Computed properties of La2SSe2 (C2/m)

La2SSe2 was built from Sc2SSe2 (C2/m; itself a constructed crystal) by replacing Sc by La.

The geometry is from r2SCAN (VASP, 450 eV cutoff) under symmetry constraints. Single-point runs followed with G0W0@r2SCAN (VASP). Values from PBEsol (VASP) follow a separate relaxation.

Computing times, on virtual CPUs of a shared AMD EPYC server
Method | k-points | One run
r2SCAN (VASP) | 5×5×4 | 7.9 min on 4 CPUs
PBEsol (VASP) | 5×5×4 | 5.8 min on 2 CPUs
CAM-B3LYP (VASP) | 3×3×3 | 7.6 min on 16 CPUs
HSE06 (VASP) | 3×3×3 | 6 min on 16 CPUs
G0W0@r2SCAN (VASP) | 3×3×2 | 19 min on 16 CPUs
evGW@r2SCAN (VASP) | 2×2×2 | 33 min on 16 CPUs
One run is the wall time to compute the 10-atom cell from scratch, at fixed geometry with those k-points, plus any analysis of its bands, orbitals and charges, which differs between methods.

The G0W0@r2SCAN k-mesh misses a band edge, which was reached by a step of 0.17 eV along the r2SCAN bands. The formation energy's elemental references include the S8 molecule.

{"space_group": "C2/m (No. 12)", "abc_angstrom": [7.46, 13.039, 7.246], "angles": [90, 107.21, 90], "sites": [["S", "4i", 0.7102, 0, 0.2184], ["La", "2a", 0, 0, 0], ["La", "2d", 0, 0.5, 0.5], ["La", "4g", 0, 0.3324, 0], ["Se", "8j", 0.2434, 0.1597, 0.2444]]}

Method | Band gap (eV) | Formation energy (eV/atom) | Volume per atom (Å³) | Harmonic-mean electron mass (m_e)
r2SCAN | 2.27 | −2.310 | 33.66 | n/a
G0W0@r2SCAN | 3.01 | n/a | n/a | n/a
PBEsol | 1.76 | −1.961 | 32.36 | 0.572

In r2SCAN the gap is indirect; the valence edge is mainly Se p and S p; the conduction edge is mainly La d. evGW@r2SCAN tends to overestimate gaps. The self-consistent evGW@r2SCAN in the program VASP gives a band gap of 3.43 eV. CAM-B3LYP typically makes a semiconductor's gap 2.5 eV too wide. The hybrid CAM-B3LYP in the program VASP disagrees on the band gap, giving 5.47 eV. WC in the program GPAW has no result, as it didn't converge within the allowed steps.

At 0 K, the machine-learned potential PET-MAD-S 1.6 finds no imaginary vibration in a supercell of 80 atoms.